Relaxed structures: P63/mmc Zr(0001) on P63/mmc Zr2InN(0001)

1 cell of Zr(0001) on 1 of Zr2InN(0001), with [1-210] along [11-20]; the film is strained by +1.5% and +1.5% in the plane and −0.9% along its normal. The learned potential PET-MAD placed the film on the substrate, for up to three pairs of terminations. DFT then relaxed up to 6 Å on each side of the interface, with the rest of the substrate held and the rest of the film rigid, and the same atoms of each slab alone.

The interface (2 In, 2 N and 9 Zr atoms), relaxed in r2SCAN+rVV10:
13
Lattice="3.2854 0 0 -1.6427 2.8452 0 0 0 38.4" pbc="T T F"
In -0.005 1.886 6.622
Zr 1.64 0.948 9.116
N 1.642 2.845 10.338
Zr 0 1.897 11.609
In 1.643 0.948 14.077
Zr -0.001 1.893 16.535
N 1.639 2.842 17.762
Zr 1.636 0.946 19.04
Zr 0.015 1.882 21.708
Zr 1.656 0.923 24.235
Zr 0.012 1.874 26.755
Zr 1.657 0.927 29.349
Zr 0.006 1.867 31.755

The strained slab of P63/mmc Zr(0001) alone (5 Zr atoms), relaxed in r2SCAN+rVV10:
5
Lattice="3.2854 0 0 -1.6427 2.8452 0 0 0 23.04" pbc="T T F"
Zr 0.016 1.863 6.534
Zr 1.654 0.919 8.921
Zr 0.002 1.876 11.515
Zr 1.647 0.929 14.11
Zr -0.004 1.869 16.516

The interface (2 In, 2 N and 9 Zr atoms), relaxed in r2SCAN+rVV10:
13
Lattice="3.2854 0 0 -1.6427 2.8452 0 0 0 38.4" pbc="T T F"
Zr 0.009 1.895 6.774
N -1.637 2.844 8.071
Zr 1.647 0.948 9.261
In 0 1.897 11.727
Zr 1.643 0.948 14.195
N -1.637 2.843 15.463
Zr 0.012 1.891 16.693
In 1.654 0.946 19.165
Zr 0.009 1.898 21.683
Zr -0.002 0.012 24.161
Zr -0.001 1.909 26.704
Zr 0.001 0.011 29.299
Zr -0.011 1.911 31.705

The slab of P63/mmc Zr2InN(0001) alone (2 In, 2 N and 4 Zr atoms), relaxed in r2SCAN+rVV10:
8
Lattice="3.2854 0 0 -1.6427 2.8452 0 0 0 25.6" pbc="T T F"
Zr 0.009 1.895 6.594
N -1.637 2.844 7.891
Zr 1.647 0.948 9.082
In 0 1.897 11.547
Zr 1.643 0.948 14.016
N 3.279 0.003 15.255
Zr -0.01 1.902 16.53
In 1.637 0.951 19.022
